Relaxed point defects in MgIn2N2 (R-3m)

Each is one defect in a periodic cell, named by the atoms that it adds and removes. Nearby atoms may have rearranged, and its site needn't be the most stable one. Unless it was free, the lattice is the bulk crystal's, which may come from another functional.

One Mg vacancy (In24Mg11N24, charge -2), loosely relaxed in r2SCAN:
59
Lattice="-4.958 8.5875 0 -6.6107 1.9083 -7.6945 -8.2634 0.9542 7.6945" pbc="T T T"
N -9.921 5.727 -6.422
N -8.381 2.939 -6.348
N -11.565 8.453 -6.347
In -13.156 9.584 -5.373
In -6.615 3.763 -5.347
In -8.277 6.68 -5.291
In -9.973 9.579 -5.349
In -9.968 3.843 -5.224
In -11.577 6.627 -5.224
In -6.609 3.823 -2.484
In -8.315 6.642 -2.492
In -9.905 9.533 -2.482
In -13.19 9.553 -2.493
In -9.945 3.798 -2.42
In -11.594 6.658 -2.421
N -6.729 7.556 -1.375
N -6.592 1.913 -1.312
N -3.311 1.891 -1.299
N -8.276 4.743 -1.309
N -11.581 4.759 -1.26
N -4.97 4.761 -1.3
N -9.938 7.625 -1.31
N -13.212 7.662 -1.294
N -14.837 10.477 -1.296
Mg -8.255 2.849 -0.005
Mg -11.607 2.868 0.022
Mg -4.971 2.853 -0.005
Mg -16.505 5.698 -0.002
Mg -13.243 5.703 0.017
Mg -9.915 5.726 -0.004
Mg -6.588 5.751 -0.023
Mg -14.86 8.6 -0.002
Mg -11.576 8.602 -0.002
Mg -8.225 8.59 -0.025
N -4.991 0.973 1.29
N -9.893 3.827 1.303
N -6.617 3.789 1.288
N -14.861 6.692 1.296
N -11.554 6.709 1.303
N -8.25 6.693 1.253
N -13.238 9.54 1.306
N -16.52 9.563 1.294
N -13.102 3.896 1.371
In -8.236 4.793 2.412
In -9.886 7.653 2.413
In -9.925 1.92 2.477
In -6.639 1.898 2.487
In -11.515 4.811 2.487
In -13.221 7.63 2.477
In -8.254 4.825 5.22
In -9.864 7.611 5.222
In -9.858 1.873 5.345
In -11.555 4.774 5.286
In -13.217 7.689 5.342
In -6.676 1.867 5.367
N -8.266 2.999 6.343
N -11.451 8.514 6.344
N -9.908 5.725 6.418
Mg -11.589 6.716 7.692

One In vacancy (In23Mg12N24, charge +1, atomic moments summing to 1.4 μB), loosely relaxed in r2SCAN:
59
Lattice="-4.958 8.5875 0 -6.6107 1.9083 -7.6945 -8.2634 0.9542 7.6945" pbc="T T T"
N -8.281 2.873 -6.39
N -9.926 5.732 -6.407
N -11.575 8.594 -6.395
In -9.985 3.822 -5.257
In -6.615 3.828 -5.256
In -11.606 6.644 -5.277
In -8.269 6.683 -5.263
In -9.912 9.547 -5.257
In -13.238 9.548 -5.236
In -8.265 6.67 -2.465
In -9.883 3.794 -2.44
In -6.608 3.809 -2.446
In -11.569 6.7 -2.439
In -13.226 9.538 -2.43
In -9.921 9.539 -2.45
In -13.204 3.805 -2.146
N -6.613 1.901 -1.311
N -3.297 1.895 -1.315
N -11.54 4.777 -1.295
N -8.253 4.773 -1.306
N -4.962 4.78 -1.318
N -13.242 7.614 -1.32
N -9.909 7.621 -1.316
N -6.607 7.633 -1.309
N -14.896 10.481 -1.307
Mg -1.71 2.86 0.002
Mg -9.885 5.744 0.009
Mg -3.326 5.69 -0.005
Mg -6.606 5.778 -0.044
Mg -14.91 8.566 -0.034
Mg -8.238 8.58 -0.042
Mg -5.017 8.559 0.046
Mg -11.483 2.818 0.057
Mg -8.177 2.815 0.065
Mg -5.04 2.808 0.055
Mg -13.216 5.808 0.062
Mg -11.561 8.682 0.063
N -4.899 0.921 1.199
N -6.615 3.897 1.194
N -13.275 9.514 1.189
N -13.225 3.824 1.281
N -9.909 3.821 1.284
N -14.869 6.69 1.305
N -11.569 6.693 1.288
N -8.273 6.686 1.309
N -16.512 9.548 1.302
In -9.839 1.905 2.427
In -8.241 4.736 2.418
In -11.56 4.782 2.429
In -13.195 7.709 2.427
In -9.947 7.692 2.424
In -9.937 1.892 5.22
In -11.588 4.754 5.246
In -8.272 4.771 5.227
In -13.238 7.629 5.225
In -9.907 7.613 5.228
N -8.285 2.852 6.374
N -9.925 5.706 6.38
N -11.57 8.543 6.392

One In vacancy (In23Mg12N24, charge -1), loosely relaxed in r2SCAN:
59
Lattice="-4.958 8.5875 0 -6.6107 1.9083 -7.6945 -8.2634 0.9542 7.6945" pbc="T T T"
N -8.248 2.866 -6.391
N -9.919 5.731 -6.408
N -11.564 8.61 -6.39
In -10.007 3.796 -5.282
In -11.637 6.619 -5.286
In -8.27 6.679 -5.27
In -6.608 3.821 -5.247
In -13.243 9.532 -5.247
In -9.915 9.548 -5.247
In -9.885 3.797 -2.457
In -11.569 6.706 -2.457
In -8.267 6.674 -2.472
In -6.604 3.816 -2.427
In -13.229 9.536 -2.413
In -9.916 9.543 -2.424
In -13.204 3.813 -2.165
N -6.616 1.907 -1.294
N -3.281 1.905 -1.329
N -11.545 4.779 -1.295
N -8.275 4.78 -1.336
N -4.939 4.798 -1.344
N -13.239 7.601 -1.329
N -9.912 7.613 -1.332
N -6.613 7.627 -1.304
N -14.912 10.488 -1.334
Mg -1.708 2.857 0.015
Mg -9.871 5.75 0.013
Mg -6.616 5.735 -0.009
Mg -3.333 5.695 0.015
Mg -14.89 8.582 -0.015
Mg -8.265 8.582 -0.007
Mg -11.488 2.823 0.056
Mg -8.134 2.804 0.133
Mg -5.087 2.79 0.136
Mg -13.211 5.814 0.062
Mg -5.01 8.558 0.057
Mg -11.566 8.737 0.133
N -4.849 0.897 1.17
N -6.604 3.958 1.161
N -13.339 9.482 1.155
N -13.209 3.83 1.282
N -9.91 3.817 1.28
N -14.881 6.662 1.297
N -11.574 6.683 1.291
N -8.281 6.674 1.313
N -16.549 9.548 1.298
In -9.827 1.882 2.405
In -8.2 4.712 2.398
In -11.545 4.782 2.434
In -13.202 7.738 2.404
In -9.941 7.719 2.401
In -9.94 1.886 5.21
In -11.576 4.761 5.249
In -8.271 4.774 5.215
In -13.24 7.635 5.215
In -9.914 7.612 5.214
N -8.283 2.849 6.371
N -9.914 5.716 6.39
N -11.572 8.559 6.389

One In vacancy (In23Mg12N24, charge -3), relaxed in r2SCAN:
59
Lattice="-4.958 8.5875 0 -6.6107 1.9083 -7.6945 -8.2634 0.9542 7.6945" pbc="T T T"
N -8.247 2.867 -6.374
N -9.927 5.724 -6.39
N -11.558 8.605 -6.374
In -10.019 3.789 -5.265
In -11.649 6.61 -5.262
In -8.278 6.679 -5.268
In -13.228 9.54 -5.253
In -6.614 3.827 -5.245
In -9.912 9.542 -5.242
In -8.26 6.678 -2.46
In -9.94 3.82 -2.433
In -6.61 3.819 -2.416
In -11.575 6.649 -2.432
In -13.238 9.531 -2.419
In -9.911 9.534 -2.413
N -6.617 1.903 -1.292
N -3.28 1.9 -1.33
N -8.271 4.779 -1.327
N -4.947 4.777 -1.321
N -13.236 7.604 -1.327
N -9.909 7.613 -1.325
N -6.61 7.626 -1.298
N -14.91 10.49 -1.333
N -11.543 4.778 -1.232
Mg -1.66 2.838 0.012
Mg -14.832 2.886 -0.02
Mg -11.583 2.876 -0.02
Mg -13.216 5.708 -0.016
Mg -9.909 5.73 0.015
Mg -6.611 5.746 -0.002
Mg -3.332 5.728 0.014
Mg -14.898 8.578 -0.017
Mg -8.246 8.58 -0.002
Mg -8.149 2.807 0.132
Mg -5.082 2.8 0.139
Mg -11.573 8.721 0.135
N -4.833 0.889 1.149
N -13.351 9.474 1.143
N -6.611 3.968 1.153
N -13.207 3.831 1.322
N -9.911 3.819 1.304
N -14.887 6.667 1.312
N -11.574 6.693 1.303
N -8.271 6.677 1.32
N -16.548 9.551 1.308
In -9.826 1.884 2.409
In -8.195 4.712 2.422
In -11.542 4.792 2.446
In -13.207 7.731 2.409
In -9.937 7.728 2.415
In -6.598 1.917 5.055
In -9.872 1.909 5.234
In -8.27 4.731 5.244
In -9.956 7.642 5.24
In -13.197 7.654 5.238
In -11.57 4.763 5.268
N -9.917 5.718 6.408
N -11.579 8.559 6.449
N -8.286 2.864 6.451

One In vacancy (In23Mg12N24, charge -2, atomic moments summing to 0.6 μB), relaxed in r2SCAN:
59
Lattice="-4.958 8.5875 0 -6.6107 1.9083 -7.6945 -8.2634 0.9542 7.6945" pbc="T T T"
Mg -6.603 1.91 -7.679
N -8.245 2.869 -6.384
N -9.925 5.727 -6.4
N -11.558 8.608 -6.382
In -10.01 3.792 -5.277
In -11.642 6.617 -5.275
In -8.273 6.679 -5.273
In -13.233 9.538 -5.253
In -6.611 3.825 -5.245
In -9.913 9.545 -5.243
In -8.265 6.675 -2.465
In -9.914 3.808 -2.443
In -6.608 3.818 -2.418
In -11.573 6.677 -2.442
In -13.231 9.534 -2.419
In -9.913 9.538 -2.413
N -6.616 1.905 -1.293
N -3.277 1.901 -1.327
N -11.56 4.769 -1.266
N -8.276 4.778 -1.329
N -4.943 4.789 -1.329
N -13.238 7.604 -1.328
N -9.913 7.61 -1.326
N -6.611 7.626 -1.301
N -14.91 10.488 -1.334
Mg -1.677 2.845 0.014
Mg -11.547 2.855 0.013
Mg -13.214 5.748 0.017
Mg -9.896 5.737 0.013
Mg -6.614 5.742 -0.003
Mg -3.333 5.717 0.015
Mg -14.893 8.58 -0.016
Mg -8.253 8.581 -0.003
Mg -8.145 2.807 0.132
Mg -5.085 2.797 0.143
Mg -11.57 8.727 0.134
N -13.344 9.478 1.149
N -4.841 0.893 1.16
N -6.609 3.963 1.16
N -13.207 3.83 1.307
N -9.913 3.819 1.29
N -14.883 6.662 1.301
N -11.573 6.686 1.294
N -8.275 6.677 1.319
N -16.55 9.551 1.301
In -9.828 1.883 2.402
In -8.199 4.714 2.41
In -11.543 4.788 2.442
In -13.205 7.731 2.403
In -9.939 7.723 2.406
In -9.904 1.899 5.226
In -8.272 4.751 5.231
In -13.217 7.644 5.227
In -9.936 7.626 5.227
In -6.599 1.911 5.284
In -11.574 4.761 5.261
N -8.27 2.851 6.414
N -9.916 5.717 6.4
N -11.575 8.576 6.415

One interstitial Mg atom (In24Mg13N24, charge +2), relaxed in r2SCAN:
61
Lattice="-4.958 8.5875 0 -6.6107 1.9083 -7.6945 -8.2634 0.9542 7.6945" pbc="T T T"
N -8.277 2.818 -6.364
N -9.835 5.791 -6.383
N -11.628 8.611 -6.356
In -6.625 3.82 -5.253
In -13.275 9.522 -5.259
In -9.905 3.839 -5.239
In -11.56 6.686 -5.232
In -9.932 9.543 -5.248
In -8.278 6.685 -4.86
In -13.161 9.57 -2.522
In -9.909 3.824 -2.426
In -6.625 3.822 -2.45
In -11.549 6.669 -2.426
In -9.914 9.52 -2.449
In -8.273 6.667 -2.212
N -6.594 1.912 -1.31
N -3.304 1.858 -1.324
N -11.579 4.756 -1.29
N -4.993 4.78 -1.319
N -13.19 7.647 -1.326
N -6.584 7.636 -1.258
N -14.84 10.498 -1.319
N -8.266 4.735 -1.236
N -9.942 7.64 -1.237
Mg -1.677 2.346 -0.109
Mg -3.778 5.953 -0.082
Mg -14.376 8.856 -0.113
Mg -11.572 2.876 -0.004
Mg -8.202 2.931 0.008
Mg -4.975 2.856 -0.008
Mg -13.204 5.709 -0.007
Mg -6.68 5.689 0.046
Mg -11.472 8.602 0.007
Mg -8.328 8.552 0.047
Mg -4.963 8.584 0.002
Mg -9.973 5.693 0.06
Mg -16.506 7.654 0.392
N -4.931 0.979 1.309
N -13.245 3.812 1.29
N -9.937 3.803 1.303
N -6.583 3.833 1.308
N -14.954 6.735 1.331
N -11.591 6.675 1.303
N -8.302 6.662 1.301
N -16.539 9.457 1.341
N -13.14 9.591 1.318
In -9.912 1.902 2.405
In -13.225 7.645 2.41
In -6.566 1.937 2.467
In -11.596 4.759 2.453
In -8.278 4.755 2.455
In -9.938 7.635 2.46
In -9.922 1.842 5.174
In -11.611 4.74 5.232
In -8.226 4.742 5.236
In -13.27 7.644 5.181
In -9.915 7.657 5.246
In -6.615 1.893 5.258
N -9.919 5.701 6.164
N -8.28 2.823 6.386
N -11.603 8.574 6.392

One interstitial In atom (In25Mg12N24, charge +1), loosely relaxed in r2SCAN:
61
Lattice="-4.958 8.5875 0 -6.6107 1.9083 -7.6945 -8.2634 0.9542 7.6945" pbc="T T T"
N -8.209 2.837 -6.501
N -11.567 8.645 -6.479
N -9.9 5.735 -6.315
In -7.981 6.838 -5.408
In -6.635 3.824 -5.253
In -9.926 9.529 -5.25
In -13.221 9.553 -5.286
In -9.946 5.703 -3.998
In -13.186 9.561 -2.489
In -6.608 3.812 -2.44
In -9.912 9.533 -2.439
In -8.192 6.705 -2.286
In -9.923 3.753 -2.182
In -11.626 6.71 -2.19
N -6.607 1.902 -1.315
N -3.306 1.902 -1.287
N -4.957 4.765 -1.285
N -13.261 7.677 -1.299
N -6.57 7.65 -1.311
N -14.851 10.437 -1.293
N -11.641 4.737 -1.192
N -8.213 4.746 -1.22
N -9.896 7.673 -1.216
Mg -14.81 8.621 -0.076
Mg -8.269 8.572 -0.057
Mg -8.223 2.835 0.031
Mg -5.001 2.836 -0.034
Mg -13.264 5.66 0.048
Mg -6.634 5.717 -0.048
Mg -18.168 8.619 -0.02
Mg -11.558 8.648 0.038
Mg -11.648 2.87 0.057
Mg -9.912 5.741 0.09
N -5.051 0.948 1.244
N -6.694 3.785 1.222
N -14.802 6.647 1.208
N -16.53 9.623 1.224
N -13.254 3.809 1.337
N -9.936 3.838 1.297
N -11.557 6.67 1.309
N -8.261 6.691 1.288
N -13.222 9.551 1.296
In -3.316 1.613 2.27
In -5.231 4.901 2.268
In -9.905 1.943 2.434
In -8.302 4.779 2.442
In -13.19 7.639 2.434
In -9.926 7.628 2.448
In -6.617 1.926 2.456
In -11.595 4.762 2.467
In -9.904 1.939 5.235
In -6.617 1.905 5.25
In -8.286 4.768 5.247
In -13.182 7.623 5.237
In -11.574 4.765 5.263
In -9.926 7.621 5.255
N -8.252 2.864 6.381
N -9.929 5.72 6.418
N -11.558 8.594 6.396
Mg -8.254 0.959 7.669
Mg -9.879 3.804 7.666

One interstitial In atom (In25Mg12N24, charge +3), loosely relaxed in r2SCAN:
61
Lattice="-4.958 8.5875 0 -6.6107 1.9083 -7.6945 -8.2634 0.9542 7.6945" pbc="T T T"
Mg -6.608 1.913 -7.679
N -9.836 5.783 -6.377
N -8.282 2.798 -6.339
N -11.647 8.617 -6.329
In -9.906 3.814 -5.212
In -6.63 3.791 -5.23
In -11.576 6.697 -5.209
In -13.298 9.508 -5.248
In -9.963 9.553 -5.222
In -8.281 6.678 -4.845
In -13.16 9.57 -2.549
In -9.912 3.827 -2.411
In -6.645 3.814 -2.442
In -11.543 6.662 -2.416
In -9.928 9.505 -2.443
In -8.271 6.667 -2.203
N -6.612 1.9 -1.302
N -3.319 1.856 -1.329
N -11.585 4.75 -1.28
N -5.003 4.769 -1.334
N -13.196 7.643 -1.333
N -14.85 10.486 -1.319
N -8.274 4.736 -1.227
N -9.942 7.63 -1.228
N -6.583 7.633 -1.242
Mg -1.721 2.26 -0.09
Mg -3.897 5.966 -0.081
Mg -14.214 8.942 -0.118
Mg -4.989 2.844 -0.008
Mg -11.566 2.865 0.009
Mg -8.179 2.964 0.026
Mg -13.21 5.71 -0.002
Mg -8.334 8.525 0.049
Mg -11.427 8.605 0.022
Mg -9.976 5.688 0.058
Mg -6.714 5.696 0.053
In -16.454 7.712 0.235
N -4.922 0.986 1.307
N -13.255 3.807 1.292
N -9.93 3.8 1.305
N -6.571 3.839 1.309
N -11.593 6.68 1.299
N -8.312 6.657 1.294
N -14.918 6.726 1.384
N -16.524 9.508 1.416
N -13.102 9.611 1.367
In -9.87 1.923 2.443
In -11.599 4.756 2.434
In -9.94 7.634 2.447
In -13.191 7.664 2.437
In -6.535 1.953 2.498
In -8.276 4.756 2.45
In -9.925 1.839 5.18
In -11.681 4.698 5.172
In -8.17 4.704 5.18
In -13.276 7.643 5.175
In -9.921 7.729 5.181
In -6.622 1.889 5.274
N -9.93 5.703 5.906
N -8.295 2.834 6.405
N -11.602 8.552 6.406

One interstitial In atom (In25Mg12N24, charge +2, atomic moments summing to 0.7 μB), loosely relaxed in r2SCAN:
61
Lattice="-4.958 8.5875 0 -6.6107 1.9083 -7.6945 -8.2634 0.9542 7.6945" pbc="T T T"
N -8.214 2.84 -6.481
N -11.568 8.649 -6.476
N -9.907 5.735 -6.355
In -8.035 6.814 -5.462
In -13.221 9.548 -5.281
In -6.627 3.82 -5.242
In -9.927 9.537 -5.242
In -9.944 5.706 -3.988
In -13.188 9.559 -2.483
In -6.611 3.813 -2.439
In -9.912 9.534 -2.439
In -8.188 6.71 -2.272
In -9.924 3.741 -2.177
In -11.636 6.71 -2.179
N -6.61 1.902 -1.311
N -3.307 1.897 -1.287
N -4.964 4.766 -1.286
N -6.57 7.649 -1.307
N -13.261 7.675 -1.291
N -14.851 10.436 -1.287
N -11.627 4.738 -1.194
N -8.227 4.752 -1.225
N -9.901 7.662 -1.226
Mg -5.003 2.834 -0.05
Mg -14.803 8.625 -0.073
Mg -8.266 8.566 -0.053
Mg -8.224 2.834 0.042
Mg -6.636 5.721 -0.049
Mg -11.566 8.646 0.047
Mg -11.645 2.869 0.061
Mg -13.261 5.663 0.057
Mg -9.917 5.734 0.093
N -6.683 3.789 1.241
N -14.805 6.654 1.232
N -16.524 9.622 1.237
N -5.035 0.941 1.256
N -13.252 3.808 1.334
N -9.933 3.834 1.304
N -11.561 6.672 1.307
N -8.258 6.692 1.29
N -13.218 9.551 1.306
In -3.312 1.661 2.231
In -5.186 4.892 2.225
In -9.9 1.946 2.439
In -8.303 4.783 2.446
In -13.183 7.64 2.44
In -9.928 7.616 2.45
In -6.617 1.922 2.467
In -11.593 4.765 2.469
In -9.909 1.934 5.234
In -8.283 4.77 5.247
In -13.19 7.62 5.235
In -6.615 1.907 5.255
In -11.577 4.764 5.263
In -9.922 7.621 5.252
N -8.258 2.863 6.383
N -9.925 5.721 6.413
N -11.563 8.593 6.387
Mg -9.874 3.8 7.646
Mg -11.561 6.724 7.649
Mg -8.254 0.961 7.671

One interstitial N atom (In24Mg12N25, charge +1), loosely relaxed in r2SCAN:
61
Lattice="-4.958 8.5875 0 -6.6107 1.9083 -7.6945 -8.2634 0.9542 7.6945" pbc="T T T"
N -8.247 2.897 -6.431
N -9.887 5.75 -6.384
N -11.545 8.599 -6.435
In -13.187 9.573 -5.357
In -9.88 9.555 -5.351
In -6.575 3.847 -5.347
In -8.228 6.703 -5.265
In -9.875 3.837 -5.23
In -11.539 6.717 -5.233
In -6.626 4.055 -2.617
In -13.419 9.426 -2.575
In -9.714 9.398 -2.623
In -9.893 3.818 -2.437
In -11.553 6.686 -2.442
In -8.239 6.687 -2.437
N -6.519 1.955 -1.971
N -3.337 1.9 -1.307
N -4.973 4.741 -1.307
N -11.546 4.777 -1.301
N -8.239 4.762 -1.285
N -13.211 7.645 -1.31
N -9.908 7.648 -1.291
N -6.594 7.636 -1.294
N -14.854 10.489 -1.309
N -6.787 1.793 -0.725
Mg -11.558 2.877 -0.02
Mg -13.2 5.725 -0.02
Mg -9.891 5.734 0.006
Mg -6.586 5.7 -0.003
Mg -16.502 5.755 -0.005
Mg -18.142 8.589 -0.009
Mg -14.835 8.613 0.029
Mg -8.274 8.627 -0.006
Mg -4.832 2.94 0.079
Mg -8.352 2.955 0.083
Mg -11.53 8.448 0.068
N -13.19 3.838 1.246
N -4.908 0.977 1.331
N -9.898 3.841 1.309
N -6.572 3.859 1.338
N -14.848 6.718 1.258
N -11.542 6.688 1.308
N -8.249 6.693 1.29
N -16.485 9.552 1.255
N -13.245 9.539 1.368
In -6.599 1.92 2.421
In -11.558 4.78 2.436
In -9.924 1.922 2.47
In -8.238 4.8 2.464
In -13.213 7.633 2.468
In -9.881 7.647 2.46
In -6.58 1.919 5.23
In -11.585 4.755 5.236
In -9.884 1.913 5.265
In -8.277 4.746 5.266
In -9.939 7.625 5.267
In -13.194 7.652 5.261
N -8.242 2.861 6.401
N -9.933 5.709 6.387
N -11.552 8.597 6.402
Mg -8.232 0.965 7.651

One interstitial N atom (In24Mg12N25, charge +3), loosely relaxed in r2SCAN:
61
Lattice="-4.958 8.5875 0 -6.6107 1.9083 -7.6945 -8.2634 0.9542 7.6945" pbc="T T T"
Mg -10.091 7.741 -7.555
Mg -11.58 10.492 -7.636
N -8.26 2.852 -6.332
N -9.913 5.723 -6.339
N -11.581 8.603 -6.334
In -9.924 3.802 -5.196
In -6.595 3.813 -5.196
In -11.588 6.683 -5.195
In -8.258 6.69 -5.227
In -13.226 9.539 -5.205
In -9.919 9.567 -5.186
In -9.903 3.836 -2.378
In -6.66 3.806 -2.379
In -11.526 6.675 -2.383
In -8.239 6.685 -2.429
In -13.228 9.531 -2.413
In -9.943 9.501 -2.381
N -6.628 1.893 -1.25
N -3.295 1.926 -1.264
N -11.567 4.765 -1.258
N -8.267 4.769 -1.255
N -4.941 4.762 -1.253
N -13.253 7.624 -1.255
N -9.905 7.621 -1.255
N -6.603 7.629 -1.253
N -14.902 10.451 -1.263
N -16.534 7.662 -0.69
Mg -8.238 2.856 0.041
Mg -13.252 5.743 0.04
Mg -9.916 5.721 -0.014
Mg -6.62 5.746 0.026
Mg -11.563 8.613 0.032
Mg -8.249 8.565 0.019
Mg -1.66 2.654 0.125
Mg -11.573 2.823 0.05
Mg -4.953 2.864 0.055
Mg -14.695 8.696 0.126
N -4.953 0.971 1.327
N -13.241 3.814 1.318
N -9.914 3.809 1.302
N -6.601 3.824 1.333
N -14.863 6.682 1.344
N -11.579 6.702 1.3
N -8.259 6.695 1.307
N -16.532 9.574 1.367
N -13.201 9.56 1.36
In -11.568 4.783 2.354
In -8.28 4.782 2.368
In -9.92 7.629 2.354
In -9.913 1.93 2.499
In -6.601 1.92 2.483
In -13.208 7.641 2.498
In -11.902 4.588 5.101
In -7.964 4.604 5.118
In -9.914 7.928 5.123
In -9.916 1.899 5.289
In -6.611 1.895 5.321
In -13.227 7.621 5.289
N -9.95 5.633 5.824
N -8.274 2.879 6.437
N -11.552 8.545 6.433

One interstitial N atom (In24Mg12N25, charge -1), loosely relaxed in r2SCAN:
61
Lattice="-4.958 8.5875 0 -6.6107 1.9083 -7.6945 -8.2634 0.9542 7.6945" pbc="T T T"
N -9.921 5.825 -6.6
N -8.246 2.864 -6.443
N -11.595 8.611 -6.411
In -9.93 3.874 -5.51
In -6.633 3.835 -5.253
In -8.306 6.652 -5.253
In -13.228 9.561 -5.253
In -11.53 6.659 -5.241
In -9.945 9.534 -5.249
N -9.76 5.014 -3.826
In -6.647 3.841 -2.453
In -11.544 6.642 -2.475
In -8.282 6.619 -2.485
In -13.203 9.538 -2.442
In -9.92 9.521 -2.447
In -9.913 3.825 -2.186
N -6.607 1.92 -1.303
N -3.314 1.91 -1.321
N -4.976 4.791 -1.347
N -9.911 7.61 -1.304
N -6.606 7.649 -1.284
N -13.225 7.663 -1.265
N -14.863 10.473 -1.278
N -11.636 4.796 -1.188
N -8.192 4.79 -1.161
Mg -4.985 2.926 -0.062
Mg -8.258 8.54 -0.056
Mg -0.024 0.01 -0.002
Mg -8.206 2.861 0.05
Mg -13.224 5.742 0.003
Mg -6.601 5.739 0
Mg -9.915 5.782 0.047
Mg -14.878 8.597 -0.003
Mg -11.57 8.585 -0.008
Mg -11.642 2.874 0.06
N -4.995 0.95 1.253
N -13.239 3.826 1.323
N -9.919 3.837 1.308
N -6.586 3.804 1.317
N -14.882 6.691 1.28
N -11.566 6.708 1.325
N -8.277 6.708 1.319
N -16.551 9.58 1.277
N -13.226 9.566 1.305
In -9.942 1.913 2.441
In -11.577 4.786 2.446
In -8.248 4.783 2.434
In -13.244 7.655 2.442
In -6.603 1.911 2.464
In -9.917 7.67 2.457
In -9.917 1.904 5.245
In -11.573 4.785 5.242
In -8.225 4.798 5.234
In -13.247 7.658 5.241
In -6.604 1.93 5.273
In -9.923 7.663 5.255
N -9.895 5.747 6.342
N -8.273 2.89 6.387
N -11.58 8.595 6.405
Mg -9.893 3.882 7.626
Mg -11.583 6.698 7.675

One interstitial N atom (In24Mg12N25, charge -3), loosely relaxed in r2SCAN:
61
Lattice="-4.958 8.5875 0 -6.6107 1.9083 -7.6945 -8.2634 0.9542 7.6945" pbc="T T T"
Mg -6.611 1.908 -7.691
N -8.251 2.86 -6.429
N -11.56 8.6 -6.426
In -6.636 3.816 -5.263
In -9.926 9.528 -5.259
In -9.916 3.867 -5.247
In -8.314 6.647 -5.247
In -11.533 6.664 -5.244
In -13.223 9.54 -5.232
N -9.958 5.773 -3.849
In -9.922 3.836 -2.486
In -6.659 3.828 -2.456
In -11.567 6.687 -2.456
In -8.281 6.68 -2.466
In -9.926 9.489 -2.454
In -13.235 9.53 -2.432
N -3.304 1.886 -1.356
N -6.605 1.911 -1.311
N -4.985 4.78 -1.349
N -11.579 4.763 -1.234
N -8.259 4.768 -1.248
N -9.91 7.65 -1.221
N -6.576 7.649 -1.227
N -13.261 7.658 -1.208
N -14.87 10.451 -1.22
Mg -11.563 2.867 -0.004
Mg -8.273 2.866 -0.006
Mg -4.941 2.87 -0.022
Mg -13.224 5.727 0.002
Mg -9.916 5.729 -0.015
Mg -6.608 5.727 -0.004
Mg -14.884 8.585 0.001
Mg -11.562 8.588 0.005
Mg -8.268 8.588 0.002
N -3.303 3.814 1.058
N -4.976 0.96 1.273
N -13.227 3.818 1.313
N -9.92 3.816 1.305
N -6.61 3.804 1.274
N -14.871 6.658 1.28
N -11.576 6.681 1.308
N -8.263 6.678 1.31
N -13.215 9.55 1.319
N -16.544 9.553 1.286
In -6.59 1.92 2.445
In -11.567 4.775 2.437
In -13.25 7.636 2.447
In -9.914 7.654 2.449
In -9.926 1.888 2.45
In -8.245 4.768 2.451
In -13.238 7.657 5.249
In -9.889 7.657 5.249
In -9.9 1.879 5.252
In -6.57 1.924 5.253
In -11.571 4.77 5.25
In -8.226 4.776 5.253
N -8.25 2.862 6.402
N -9.911 5.725 6.357
N -11.558 8.585 6.405
Mg -9.936 3.825 7.67
Mg -11.567 6.659 7.673

One interstitial N atom (In24Mg12N25, charge +2, atomic moments summing to 0.7 μB), loosely relaxed in r2SCAN:
61
Lattice="-4.958 8.5875 0 -6.6107 1.9083 -7.6945 -8.2634 0.9542 7.6945" pbc="T T T"
Mg -6.616 1.908 -7.638
Mg -8.267 4.603 -7.565
Mg -10.069 7.722 -7.56
N -8.264 2.855 -6.344
N -9.911 5.71 -6.33
N -11.579 8.596 -6.343
In -9.925 3.799 -5.197
In -6.6 3.812 -5.193
In -11.581 6.675 -5.195
In -8.256 6.693 -5.227
In -13.225 9.539 -5.21
In -9.927 9.568 -5.182
In -9.906 3.83 -2.379
In -6.657 3.797 -2.388
In -11.529 6.673 -2.389
In -8.241 6.681 -2.423
In -13.233 9.525 -2.41
In -9.941 9.504 -2.381
N -6.63 1.885 -1.251
N -3.296 1.929 -1.262
N -11.572 4.762 -1.259
N -8.268 4.764 -1.256
N -4.946 4.756 -1.261
N -13.25 7.617 -1.262
N -6.6 7.627 -1.252
N -14.898 10.454 -1.261
N -9.904 7.619 -1.249
N -16.548 7.767 -0.705
Mg -8.243 2.849 0.038
Mg -13.261 5.742 0.039
Mg -9.916 5.715 -0.005
Mg -6.613 5.732 0.025
Mg -11.569 8.604 0.03
Mg -8.248 8.568 0.019
Mg -11.574 2.821 0.057
Mg -4.949 2.867 0.053
Mg -14.723 8.663 0.133
N -4.958 0.963 1.325
N -13.249 3.812 1.311
N -9.912 3.816 1.299
N -6.589 3.815 1.318
N -11.576 6.696 1.305
N -8.257 6.693 1.308
N -14.857 6.677 1.356
N -16.53 9.59 1.393
N -13.211 9.555 1.356
In -11.576 4.771 2.369
In -8.264 4.77 2.381
In -9.919 7.623 2.365
In -9.911 1.938 2.506
In -6.604 1.914 2.479
In -13.209 7.634 2.502
In -11.86 4.615 5.104
In -7.999 4.628 5.108
In -9.917 7.904 5.132
In -9.915 1.905 5.295
In -6.614 1.901 5.313
In -13.221 7.622 5.294
N -9.934 5.636 5.791
N -8.278 2.886 6.432
N -11.552 8.554 6.432
